Relaxed crystal structures

Ba8Sr7Bi8In8VO48 (P1), relaxed in PBEsol:
{"group": "P1", "cell": {"a": 11.849, "b": 11.891, "c": 11.912, "alpha": 120.34, "beta": 89.5, "gamma": 119.85}, "sites": [["Ba", "1a", 0, 0, 0], ["Ba", "1a", -0.0112, -0.0056, 0.5126], ["Ba", "1a", 0.0004, 0.4934, -0.0076], ["Ba", "1a", -0.0071, 0.4883, 0.4988], ["Ba", "1a", 0.4819, -0.0211, -0.0149], ["Ba", "1a", 0.519, 0.0037, 0.5103], ["Ba", "1a", 0.4843, 0.4938, -0.0028], ["Ba", "1a", 0.5028, 0.4944, 0.5037], ["V", "1a", 0.1817, 0.9878, 0.3162], ["Sr", "1a", 0.2348, -0.0018, 0.7687], ["Sr", "1a", 0.2788, 0.5186, 0.2511], ["Sr", "1a", 0.2332, 0.491, 0.7422], ["Sr", "1a", 0.7276, -0.0238, 0.2239], ["Sr", "1a", 0.7655, 0.0214, 0.7731], ["Sr", "1a", 0.7094, 0.4662, 0.2237], ["Sr", "1a", 0.7579, 0.5, 0.7439], ["Bi", "1a", 0.3686, 0.2431, 0.1253], ["Bi", "1a", 0.3876, 0.2492, 0.6298], ["Bi", "1a", 0.3715, 0.7624, 0.128], ["Bi", "1a", 0.3735, 0.742, 0.6199], ["Bi", "1a", 0.8743, 0.2515, 0.1271], ["Bi", "1a", 0.8739, 0.2415, 0.6196], ["Bi", "1a", 0.8655, 0.7385, 0.1145], ["Bi", "1a", 0.869, 0.743, 0.6235], ["In", "1a", 0.1208, 0.2461, 0.3684], ["In", "1a", 0.1259, 0.2525, 0.8787], ["In", "1a", 0.1174, 0.7338, 0.3822], ["In", "1a", 0.12, 0.7456, 0.8749], ["In", "1a", 0.6221, 0.2433, 0.3693], ["In", "1a", 0.6194, 0.2406, 0.8708], ["In", "1a", 0.6284, 0.7477, 0.3763], ["In", "1a", 0.618, 0.7478, 0.873], ["O", "1a", 0.2638, 0.2406, -0.0216], ["O", "1a", 0.2411, 0.2849, 0.2422], ["O", "1a", 0.5122, 0.2895, 0.2734], ["O", "1a", 0.4999, 0.2199, 0.0042], ["O", "1a", 0.2296, -0.0034, -0.0124], ["O", "1a", 0.5021, 0.4934, 0.2203], ["O", "1a", 0.2633, 0.2043, 0.4478], ["O", "1a", 0.2444, 0.2725, 0.7356], ["O", "1a", 0.4491, 0.1956, 0.7502], ["O", "1a", 0.5349, 0.2422, 0.5287], ["O", "1a", 0.2363, -0.0152, 0.4631], ["O", "1a", 0.5346, 0.4977, 0.7485], ["O", "1a", 0.2511, 0.7133, -0.0511], ["O", "1a", 0.2724, 0.9595, 0.2187], ["O", "1a", 0.4996, 0.7647, 0.2738], ["O", "1a", 0.4959, 0.7231, 0.0049], ["O", "1a", 0.2393, 0.4974, 0.0277], ["O", "1a", 0.5416, 1.0102, 0.2151], ["O", "1a", 0.2846, 0.7513, 0.4681], ["O", "1a", 0.2451, 0.7803, 0.7343], ["O", "1a", 0.455, 0.7113, 0.7522], ["O", "1a", 0.4854, 0.6947, 0.4868], ["O", "1a", 0.2245, 0.4934, 0.5185], ["O", "1a", 0.5362, 0.9877, 0.7386], ["O", "1a", 0.7765, 0.2698, -0.0054], ["O", "1a", 0.7775, 0.3223, 0.2685], ["O", "1a", 0.9558, 0.2097, 0.2505], ["O", "1a", 0.9803, 0.2032, -0.0125], ["O", "1a", 0.7192, 0.0033, 0.0052], ["O", "1a", 1.0446, 0.4996, 0.2274], ["O", "1a", 0.7596, 0.2087, 0.4609], ["O", "1a", 0.7475, 0.2808, 0.7455], ["O", "1a", 0.9893, 0.2608, 0.7699], ["O", "1a", 1.0183, 0.2249, 0.5124], ["O", "1a", 0.7518, -0.0026, 0.5443], ["O", "1a", 1.0038, 0.4883, 0.7194], ["O", "1a", 0.7722, 0.7822, 0.0076], ["O", "1a", 0.7724, 0.8027, 0.2652], ["O", "1a", 1.0259, 0.7756, 0.2583], ["O", "1a", 0.9609, 0.6811, -0.0343], ["O", "1a", 0.7181, 0.4966, 0.023], ["O", "1a", 1.0474, 0.9906, 0.2384], ["O", "1a", 0.7613, 0.7102, 0.4571], ["O", "1a", 0.7364, 0.7773, 0.7367], ["O", "1a", 0.9743, 0.7491, 0.7697], ["O", "1a", 1.0267, 0.7507, 0.5319], ["O", "1a", 0.7455, 0.4965, 0.5306], ["O", "1a", 1.0044, 0.9951, 0.7356]]}

Ba8Sr7Bi8In8RhO48 (P1), relaxed in B3LYP:
{"group": "P1", "cell": {"a": 11.961, "b": 12.016, "c": 12.015, "alpha": 120.48, "beta": 89.68, "gamma": 119.71}, "sites": [["Ba", "1a", 0, 0, 0], ["Ba", "1a", -0.0153, -0.0069, 0.5087], ["Ba", "1a", -0.0016, 0.5005, 0.0016], ["Ba", "1a", -0.0075, 0.4863, 0.496], ["Ba", "1a", 0.4854, -0.011, -0.0063], ["Ba", "1a", 0.507, 0.0008, 0.5085], ["Ba", "1a", 0.4828, 0.4905, -0.0056], ["Ba", "1a", 0.5048, 0.4965, 0.5011], ["Rh", "1a", 0.1702, 0.9621, 0.3152], ["Sr", "1a", 0.2327, -0.0087, 0.7628], ["Sr", "1a", 0.2714, 0.5177, 0.2602], ["Sr", "1a", 0.2321, 0.4989, 0.7451], ["Sr", "1a", 0.7295, -0.0154, 0.2268], ["Sr", "1a", 0.7611, 0.0184, 0.7703], ["Sr", "1a", 0.7148, 0.4663, 0.2269], ["Sr", "1a", 0.7566, 0.5002, 0.7433], ["Bi", "1a", 0.3685, 0.2461, 0.1247], ["Bi", "1a", 0.3818, 0.2518, 0.6268], ["Bi", "1a", 0.3702, 0.7589, 0.131], ["Bi", "1a", 0.3747, 0.7439, 0.6256], ["Bi", "1a", 0.8732, 0.2481, 0.1268], ["Bi", "1a", 0.872, 0.2435, 0.6227], ["Bi", "1a", 0.8607, 0.7391, 0.1177], ["Bi", "1a", 0.8708, 0.7436, 0.6217], ["In", "1a", 0.1256, 0.2459, 0.3721], ["In", "1a", 0.1235, 0.2535, 0.8785], ["In", "1a", 0.1233, 0.734, 0.3779], ["In", "1a", 0.118, 0.7475, 0.8783], ["In", "1a", 0.6182, 0.2437, 0.3743], ["In", "1a", 0.6176, 0.2424, 0.8709], ["In", "1a", 0.6242, 0.748, 0.3764], ["In", "1a", 0.6185, 0.7474, 0.8734], ["O", "1a", 0.2592, 0.2382, -0.0251], ["O", "1a", 0.2419, 0.2835, 0.2413], ["O", "1a", 0.5086, 0.2798, 0.2657], ["O", "1a", 0.497, 0.2226, 0.0019], ["O", "1a", 0.2343, -0.0003, -0.0027], ["O", "1a", 0.5021, 0.4956, 0.2233], ["O", "1a", 0.2838, 0.216, 0.4494], ["O", "1a", 0.2517, 0.2907, 0.7399], ["O", "1a", 0.4442, 0.1994, 0.747], ["O", "1a", 0.5279, 0.2405, 0.5314], ["O", "1a", 0.2147, -0.0064, 0.4902], ["O", "1a", 0.5336, 0.4964, 0.7479], ["O", "1a", 0.2488, 0.7227, -0.0292], ["O", "1a", 0.2578, 0.8268, 0.2744], ["O", "1a", 0.4825, 0.7599, 0.2725], ["O", "1a", 0.4958, 0.7247, 0.0072], ["O", "1a", 0.2359, 0.5088, 0.0389], ["O", "1a", 0.5228, 1.0004, 0.2246], ["O", "1a", 0.28, 0.7535, 0.4856], ["O", "1a", 0.2498, 0.7794, 0.7449], ["O", "1a", 0.4575, 0.7142, 0.755], ["O", "1a", 0.4871, 0.7021, 0.4926], ["O", "1a", 0.2287, 0.4946, 0.5175], ["O", "1a", 0.5326, 0.9895, 0.7445], ["O", "1a", 0.774, 0.2739, 0.0028], ["O", "1a", 0.7645, 0.2992, 0.2596], ["O", "1a", 0.9589, 0.2067, 0.2477], ["O", "1a", 0.9772, 0.2017, -0.0138], ["O", "1a", 0.7183, 0.0024, 0.0066], ["O", "1a", 1.0392, 0.4904, 0.2398], ["O", "1a", 0.7604, 0.2166, 0.4664], ["O", "1a", 0.7458, 0.2832, 0.7479], ["O", "1a", 0.9839, 0.2569, 0.7712], ["O", "1a", 1.0165, 0.2304, 0.5157], ["O", "1a", 0.7446, -0.0022, 0.5395], ["O", "1a", 1.0049, 0.4916, 0.727], ["O", "1a", 0.7736, 0.7871, 0.0129], ["O", "1a", 0.7634, 0.8015, 0.261], ["O", "1a", 0.9958, 0.7396, 0.2413], ["O", "1a", 0.9604, 0.6933, -0.0258], ["O", "1a", 0.7153, 0.5, 0.0216], ["O", "1a", 1.0437, 0.9912, 0.252], ["O", "1a", 0.7578, 0.7121, 0.4605], ["O", "1a", 0.7425, 0.7808, 0.7407], ["O", "1a", 0.9791, 0.7515, 0.7663], ["O", "1a", 1.0149, 0.7339, 0.517], ["O", "1a", 0.7443, 0.4982, 0.5297], ["O", "1a", 1.009, 0.9936, 0.7318]]}

Ba8Sr7Bi8In8TiO48 (P1), relaxed in B3LYP:
{"group": "P1", "cell": {"a": 11.956, "b": 11.907, "c": 12.108, "alpha": 120.08, "beta": 90.51, "gamma": 119.09}, "sites": [["Ba", "1a", 0, 0, 0], ["Ba", "1a", -0.0205, -0.011, 0.5092], ["Ba", "1a", -0.0066, 0.4997, 0.0026], ["Ba", "1a", -0.0103, 0.4787, 0.4945], ["Ba", "1a", 0.4824, -0.0155, -0.0172], ["Ba", "1a", 0.5062, 0.0055, 0.5123], ["Ba", "1a", 0.4808, 0.4853, -0.0094], ["Ba", "1a", 0.5011, 0.4917, 0.5013], ["Ti", "1a", 0.1776, 0.9591, 0.3134], ["Sr", "1a", 0.2311, -0.0053, 0.7647], ["Sr", "1a", 0.2693, 0.5198, 0.2584], ["Sr", "1a", 0.2293, 0.4938, 0.7393], ["Sr", "1a", 0.7292, -0.0181, 0.2244], ["Sr", "1a", 0.761, 0.02, 0.77], ["Sr", "1a", 0.7097, 0.4685, 0.2263], ["Sr", "1a", 0.7557, 0.4977, 0.7398], ["Bi", "1a", 0.366, 0.2458, 0.1242], ["Bi", "1a", 0.3862, 0.2592, 0.6344], ["Bi", "1a", 0.3724, 0.7623, 0.1223], ["Bi", "1a", 0.3705, 0.7386, 0.6193], ["Bi", "1a", 0.8704, 0.2474, 0.1255], ["Bi", "1a", 0.8692, 0.2406, 0.6211], ["Bi", "1a", 0.8596, 0.7399, 0.117], ["Bi", "1a", 0.8668, 0.7434, 0.6241], ["In", "1a", 0.1221, 0.2344, 0.3633], ["In", "1a", 0.1219, 0.2584, 0.8807], ["In", "1a", 0.1053, 0.7266, 0.3842], ["In", "1a", 0.1143, 0.7443, 0.8764], ["In", "1a", 0.6171, 0.2415, 0.3709], ["In", "1a", 0.6155, 0.2406, 0.87], ["In", "1a", 0.6206, 0.7472, 0.3737], ["In", "1a", 0.6196, 0.7475, 0.8726], ["O", "1a", 0.2566, 0.2376, -0.0232], ["O", "1a", 0.2371, 0.2795, 0.2338], ["O", "1a", 0.5074, 0.2858, 0.268], ["O", "1a", 0.4963, 0.2277, 0.0067], ["O", "1a", 0.2362, -0.0022, -0.0046], ["O", "1a", 0.4967, 0.4972, 0.2204], ["O", "1a", 0.2617, 0.1784, 0.41], ["O", "1a", 0.2442, 0.3016, 0.7646], ["O", "1a", 0.4493, 0.1966, 0.7503], ["O", "1a", 0.5315, 0.2415, 0.5221], ["O", "1a", 0.2044, -0.0271, 0.4721], ["O", "1a", 0.5489, 0.5089, 0.7605], ["O", "1a", 0.2549, 0.7201, -0.0432], ["O", "1a", 0.2551, 0.8518, 0.2337], ["O", "1a", 0.4762, 0.7703, 0.2742], ["O", "1a", 0.4961, 0.7228, 0.0064], ["O", "1a", 0.2316, 0.5248, 0.051], ["O", "1a", 0.5257, 1, 0.211], ["O", "1a", 0.2752, 0.7504, 0.4763], ["O", "1a", 0.2449, 0.7737, 0.735], ["O", "1a", 0.4545, 0.7068, 0.7477], ["O", "1a", 0.4812, 0.6973, 0.4859], ["O", "1a", 0.2274, 0.4869, 0.5107], ["O", "1a", 0.5293, 0.9835, 0.7414], ["O", "1a", 0.7703, 0.271, -0.0005], ["O", "1a", 0.765, 0.302, 0.2591], ["O", "1a", 0.9569, 0.206, 0.2465], ["O", "1a", 0.9799, 0.2094, -0.0099], ["O", "1a", 0.7179, 0.0026, 0.0016], ["O", "1a", 1.034, 0.492, 0.2373], ["O", "1a", 0.7619, 0.2114, 0.4618], ["O", "1a", 0.7414, 0.2767, 0.7408], ["O", "1a", 0.9718, 0.2537, 0.7726], ["O", "1a", 1.0157, 0.2277, 0.5154], ["O", "1a", 0.7421, -0.0056, 0.5379], ["O", "1a", 1.0013, 0.4882, 0.7221], ["O", "1a", 0.7765, 0.7975, 0.0196], ["O", "1a", 0.7578, 0.7968, 0.2589], ["O", "1a", 0.9931, 0.748, 0.2528], ["O", "1a", 0.9594, 0.689, -0.0269], ["O", "1a", 0.717, 0.5003, 0.0217], ["O", "1a", 1.0352, 0.9741, 0.2375], ["O", "1a", 0.7557, 0.7109, 0.46], ["O", "1a", 0.7389, 0.7796, 0.7369], ["O", "1a", 0.9746, 0.7526, 0.7712], ["O", "1a", 1.0139, 0.7363, 0.5291], ["O", "1a", 0.7458, 0.4994, 0.5293], ["O", "1a", 1.0022, 0.9919, 0.7314]]}

Ba8Sr7Bi8PdIn8O48 (P1), relaxed in B3LYP:
{"group": "P1", "cell": {"a": 11.938, "b": 12.041, "c": 11.95, "alpha": 120.42, "beta": 89.23, "gamma": 120.3}, "sites": [["Ba", "1a", 0, 0, 0], ["Ba", "1a", 0.013, 0.0037, 0.5062], ["Ba", "1a", -0.0036, 0.4862, 0], ["Ba", "1a", 0.011, 0.5039, 0.5166], ["Ba", "1a", 0.5056, 0.0071, 0.016], ["Ba", "1a", 0.5051, -0.0072, 0.5087], ["Ba", "1a", 0.5137, 0.503, 0.0136], ["Ba", "1a", 0.496, 0.4921, 0.4975], ["Pd", "1a", 0.2457, 0.9077, 0.2534], ["Sr", "1a", 0.2738, 0.0151, 0.7768], ["Sr", "1a", 0.2358, 0.457, 0.2391], ["Sr", "1a", 0.274, 0.5061, 0.7675], ["Sr", "1a", 0.7761, 0.0153, 0.2749], ["Sr", "1a", 0.7357, -0.0303, 0.7374], ["Sr", "1a", 0.7651, 0.5052, 0.2751], ["Sr", "1a", 0.752, 0.4934, 0.7523], ["Bi", "1a", 0.3796, 0.2482, 0.1315], ["Bi", "1a", 0.3828, 0.2495, 0.6289], ["Bi", "1a", 0.3817, 0.7432, 0.1371], ["Bi", "1a", 0.3772, 0.7469, 0.6354], ["Bi", "1a", 0.8733, 0.2448, 0.1314], ["Bi", "1a", 0.882, 0.2491, 0.635], ["Bi", "1a", 0.8832, 0.7529, 0.1283], ["Bi", "1a", 0.8818, 0.7489, 0.6309], ["In", "1a", 0.1312, 0.2454, 0.3828], ["In", "1a", 0.1277, 0.2438, 0.8753], ["In", "1a", 0.1341, 0.7425, 0.3851], ["In", "1a", 0.1289, 0.7541, 0.8893], ["In", "1a", 0.6241, 0.2467, 0.384], ["In", "1a", 0.6333, 0.2498, 0.884], ["In", "1a", 0.6322, 0.7466, 0.3791], ["In", "1a", 0.6301, 0.749, 0.8848], ["O", "1a", 0.2363, 0.2304, 0.0055], ["O", "1a", 0.2529, 0.2422, 0.2517], ["O", "1a", 0.5357, 0.284, 0.255], ["O", "1a", 0.4972, 0.2681, 0.0009], ["O", "1a", 0.2783, 0.0039, -0.0107], ["O", "1a", 0.4721, 0.4975, 0.2517], ["O", "1a", 0.2574, 0.284, 0.5437], ["O", "1a", 0.2462, 0.1913, 0.7357], ["O", "1a", 0.5073, 0.2272, 0.7308], ["O", "1a", 0.5323, 0.312, 0.5381], ["O", "1a", 0.269, 0.0005, 0.4599], ["O", "1a", 0.4893, 0.4942, 0.7864], ["O", "1a", 0.2264, 0.7563, 0.0515], ["O", "1a", 0.268, 0.6936, 0.2644], ["O", "1a", 0.549, 0.789, 0.2525], ["O", "1a", 0.4845, 0.7709, 0.0005], ["O", "1a", 0.2801, 0.5008, -0.01], ["O", "1a", 0.4508, 0.9918, 0.2749], ["O", "1a", 0.2537, 0.7859, 0.5534], ["O", "1a", 0.253, 0.706, 0.7605], ["O", "1a", 0.5046, 0.7227, 0.7298], ["O", "1a", 0.5153, 0.7842, 0.5231], ["O", "1a", 0.254, 0.5046, 0.4771], ["O", "1a", 0.4972, 0.9933, 0.7835], ["O", "1a", 0.7521, 0.2818, 0.0476], ["O", "1a", 0.7383, 0.1934, 0.2459], ["O", "1a", 0.9993, 0.2294, 0.2348], ["O", "1a", 1.0154, 0.2864, 0.0233], ["O", "1a", 0.7567, 0.0015, -0.0303], ["O", "1a", 0.9848, 0.493, 0.2819], ["O", "1a", 0.7323, 0.2293, 0.5182], ["O", "1a", 0.7626, 0.2092, 0.7615], ["O", "1a", 1.0424, 0.2849, 0.7525], ["O", "1a", 0.9944, 0.2667, 0.5008], ["O", "1a", 0.7833, 0.0013, 0.5042], ["O", "1a", 0.9709, 0.4949, 0.7642], ["O", "1a", 0.7427, 0.7749, 0.046], ["O", "1a", 0.7648, 0.7065, 0.253], ["O", "1a", 1.0403, 0.7596, 0.2283], ["O", "1a", 0.9765, 0.7626, -0.0184], ["O", "1a", 0.765, 0.5034, -0.0231], ["O", "1a", 0.9819, 0.9958, 0.2763], ["O", "1a", 0.7291, 0.724, 0.5128], ["O", "1a", 0.761, 0.7152, 0.7583], ["O", "1a", 1.0403, 0.7808, 0.7453], ["O", "1a", 0.992, 0.7673, 0.4911], ["O", "1a", 0.7846, 0.5019, 0.4972], ["O", "1a", 0.9638, 0.9933, 0.7555]]}

Ba8Sr7Bi8ZnIn8O48 (P1), relaxed in B3LYP:
{"group": "P1", "cell": {"a": 11.93, "b": 12.002, "c": 11.955, "alpha": 120.33, "beta": 89.51, "gamma": 120.12}, "sites": [["Ba", "1a", 0, 0, 0], ["Ba", "1a", 0.0125, 0.0071, 0.5075], ["Ba", "1a", -0.0031, 0.4886, -0.0005], ["Ba", "1a", 0.0101, 0.5044, 0.5159], ["Ba", "1a", 0.5072, 0.0098, 0.0149], ["Ba", "1a", 0.5036, -0.0055, 0.5063], ["Ba", "1a", 0.5134, 0.505, 0.0133], ["Ba", "1a", 0.4949, 0.4913, 0.4963], ["Zn", "1a", 0.245, 0.9067, 0.2535], ["Sr", "1a", 0.2738, 0.0153, 0.7764], ["Sr", "1a", 0.2368, 0.4676, 0.239], ["Sr", "1a", 0.2735, 0.5068, 0.7672], ["Sr", "1a", 0.7756, 0.0149, 0.2745], ["Sr", "1a", 0.7338, -0.0301, 0.736], ["Sr", "1a", 0.7647, 0.5057, 0.2744], ["Sr", "1a", 0.7504, 0.4924, 0.751], ["Bi", "1a", 0.3789, 0.2492, 0.1313], ["Bi", "1a", 0.3814, 0.2486, 0.6278], ["Bi", "1a", 0.3823, 0.7484, 0.1335], ["Bi", "1a", 0.3765, 0.7471, 0.6333], ["Bi", "1a", 0.8742, 0.2461, 0.131], ["Bi", "1a", 0.8815, 0.2501, 0.6342], ["Bi", "1a", 0.8835, 0.7528, 0.1288], ["Bi", "1a", 0.8803, 0.7497, 0.6313], ["In", "1a", 0.1311, 0.2471, 0.3814], ["In", "1a", 0.1272, 0.245, 0.8756], ["In", "1a", 0.1296, 0.7461, 0.3872], ["In", "1a", 0.1296, 0.7538, 0.8883], ["In", "1a", 0.6235, 0.2459, 0.3821], ["In", "1a", 0.633, 0.2508, 0.8835], ["In", "1a", 0.6309, 0.747, 0.3784], ["In", "1a", 0.6306, 0.7497, 0.8835], ["O", "1a", 0.2341, 0.2321, 0.0081], ["O", "1a", 0.2547, 0.2335, 0.2523], ["O", "1a", 0.5366, 0.2851, 0.2536], ["O", "1a", 0.4958, 0.2688, 0.0003], ["O", "1a", 0.2788, 0.0042, -0.0112], ["O", "1a", 0.4689, 0.4981, 0.2524], ["O", "1a", 0.2561, 0.284, 0.5433], ["O", "1a", 0.2466, 0.1934, 0.737], ["O", "1a", 0.5075, 0.2286, 0.7305], ["O", "1a", 0.53, 0.3098, 0.536], ["O", "1a", 0.269, 0.0012, 0.4587], ["O", "1a", 0.4886, 0.4945, 0.7851], ["O", "1a", 0.2263, 0.7532, 0.046], ["O", "1a", 0.2617, 0.711, 0.2609], ["O", "1a", 0.5448, 0.7887, 0.2515], ["O", "1a", 0.4851, 0.771, -0.0033], ["O", "1a", 0.2808, 0.5038, -0.005], ["O", "1a", 0.4521, 0.9935, 0.2715], ["O", "1a", 0.2523, 0.7859, 0.5514], ["O", "1a", 0.2523, 0.705, 0.7568], ["O", "1a", 0.5058, 0.7244, 0.7275], ["O", "1a", 0.5118, 0.7842, 0.5193], ["O", "1a", 0.2541, 0.5046, 0.473], ["O", "1a", 0.4967, 0.9941, 0.7822], ["O", "1a", 0.7521, 0.2835, 0.0475], ["O", "1a", 0.7409, 0.1956, 0.2458], ["O", "1a", 1.0018, 0.2303, 0.2328], ["O", "1a", 1.0165, 0.29, 0.0242], ["O", "1a", 0.7572, 0.0029, -0.0314], ["O", "1a", 0.9869, 0.4944, 0.2825], ["O", "1a", 0.7321, 0.2305, 0.5174], ["O", "1a", 0.7625, 0.2104, 0.7604], ["O", "1a", 1.0429, 0.2862, 0.752], ["O", "1a", 0.9937, 0.2664, 0.4997], ["O", "1a", 0.7822, 0.0017, 0.5026], ["O", "1a", 0.9699, 0.4956, 0.762], ["O", "1a", 0.7435, 0.7765, 0.046], ["O", "1a", 0.7627, 0.7065, 0.2521], ["O", "1a", 1.0396, 0.7573, 0.2267], ["O", "1a", 0.9797, 0.7651, -0.0152], ["O", "1a", 0.7638, 0.504, -0.0241], ["O", "1a", 0.9831, 0.996, 0.2767], ["O", "1a", 0.727, 0.7256, 0.5142], ["O", "1a", 0.7609, 0.7152, 0.7585], ["O", "1a", 1.0401, 0.782, 0.7451], ["O", "1a", 0.9883, 0.7682, 0.4912], ["O", "1a", 0.7834, 0.5025, 0.4968], ["O", "1a", 0.9626, 0.9945, 0.7558]]}

Ba8Sr7CaBi8In8O48 (P1), relaxed in B3LYP:
{"group": "P1", "cell": {"a": 11.922, "b": 11.929, "c": 12.001, "alpha": 120.18, "beta": 90.04, "gamma": 119.93}, "sites": [["Ba", "1a", 0, 0, 0], ["Ba", "1a", -0.0005, 0.0003, 0.501], ["Ba", "1a", -0.0011, 0.4995, -0.0155], ["Ba", "1a", -0.0003, 0.4995, 0.485], ["Ba", "1a", 0.4999, 0.0003, 0.0001], ["Ba", "1a", 0.5007, 0.0008, 0.501], ["Ba", "1a", 0.5003, 0.5012, -0.0144], ["Ba", "1a", 0.4996, 0.5006, 0.485], ["Ca", "1a", 0.2618, 0.998, 0.268], ["Sr", "1a", 0.256, -0.0009, 0.7623], ["Sr", "1a", 0.2565, 0.4987, 0.2224], ["Sr", "1a", 0.2563, 0.4991, 0.7211], ["Sr", "1a", 0.7557, -0.0004, 0.2626], ["Sr", "1a", 0.7558, -0.0008, 0.7622], ["Sr", "1a", 0.7567, 0.4993, 0.2213], ["Sr", "1a", 0.7574, 0.5001, 0.7228], ["Bi", "1a", 0.3756, 0.2497, 0.1201], ["Bi", "1a", 0.376, 0.2509, 0.6186], ["Bi", "1a", 0.3763, 0.7531, 0.1175], ["Bi", "1a", 0.3764, 0.751, 0.6165], ["Bi", "1a", 0.877, 0.2509, 0.1199], ["Bi", "1a", 0.8771, 0.2513, 0.6197], ["Bi", "1a", 0.8798, 0.7526, 0.1173], ["Bi", "1a", 0.8765, 0.7506, 0.6164], ["In", "1a", 0.1274, 0.2474, 0.3642], ["In", "1a", 0.1268, 0.2502, 0.8661], ["In", "1a", 0.1262, 0.7502, 0.3693], ["In", "1a", 0.127, 0.7514, 0.8717], ["In", "1a", 0.6243, 0.2486, 0.3644], ["In", "1a", 0.6262, 0.2503, 0.8657], ["In", "1a", 0.6265, 0.7494, 0.3693], ["In", "1a", 0.6267, 0.7498, 0.8698], ["O", "1a", 0.2836, 0.2887, 0.0037], ["O", "1a", 0.2548, 0.2943, 0.2428], ["O", "1a", 0.4482, 0.1995, 0.2385], ["O", "1a", 0.4963, 0.2204, -0.0078], ["O", "1a", 0.2232, 0.0045, -0.0233], ["O", "1a", 0.5416, 0.4957, 0.2486], ["O", "1a", 0.2837, 0.2934, 0.508], ["O", "1a", 0.2555, 0.2923, 0.7437], ["O", "1a", 0.4562, 0.2056, 0.7365], ["O", "1a", 0.4879, 0.212, 0.4833], ["O", "1a", 0.2227, 0.0047, 0.4747], ["O", "1a", 0.5422, 0.4961, 0.7477], ["O", "1a", 0.2557, 0.8015, 0.0424], ["O", "1a", 0.2831, 0.7946, 0.2707], ["O", "1a", 0.4933, 0.7187, 0.2147], ["O", "1a", 0.4566, 0.7085, -0.0458], ["O", "1a", 0.2239, 0.5065, 0.0088], ["O", "1a", 0.543, 0.9969, 0.2339], ["O", "1a", 0.2557, 0.7942, 0.5348], ["O", "1a", 0.2816, 0.7846, 0.7689], ["O", "1a", 0.4951, 0.7189, 0.714], ["O", "1a", 0.4579, 0.7091, 0.4546], ["O", "1a", 0.2243, 0.5044, 0.506], ["O", "1a", 0.5405, 0.9967, 0.7352], ["O", "1a", 0.7822, 0.2857, 0.0022], ["O", "1a", 0.7548, 0.2926, 0.2432], ["O", "1a", 0.9574, 0.2058, 0.2383], ["O", "1a", 0.9948, 0.2185, -0.0102], ["O", "1a", 0.7243, 0.0044, -0.0181], ["O", "1a", 1.042, 0.4964, 0.2479], ["O", "1a", 0.7812, 0.286, 0.503], ["O", "1a", 0.7552, 0.2923, 0.7433], ["O", "1a", 0.958, 0.2081, 0.7391], ["O", "1a", 0.9939, 0.2172, 0.4881], ["O", "1a", 0.7248, 0.0045, 0.4827], ["O", "1a", 1.042, 0.4969, 0.7479], ["O", "1a", 0.7594, 0.7968, 0.0364], ["O", "1a", 0.7835, 0.7887, 0.2688], ["O", "1a", 0.9898, 0.7114, 0.2125], ["O", "1a", 0.9561, 0.7055, -0.0479], ["O", "1a", 0.7241, 0.5052, 0.0067], ["O", "1a", 1.0534, 0.9957, 0.2347], ["O", "1a", 0.7557, 0.7931, 0.5347], ["O", "1a", 0.7819, 0.7858, 0.7687], ["O", "1a", 0.9932, 0.7166, 0.7132], ["O", "1a", 0.9579, 0.7083, 0.4547], ["O", "1a", 0.7229, 0.5032, 0.5066], ["O", "1a", 1.0412, 0.9963, 0.7344]]}
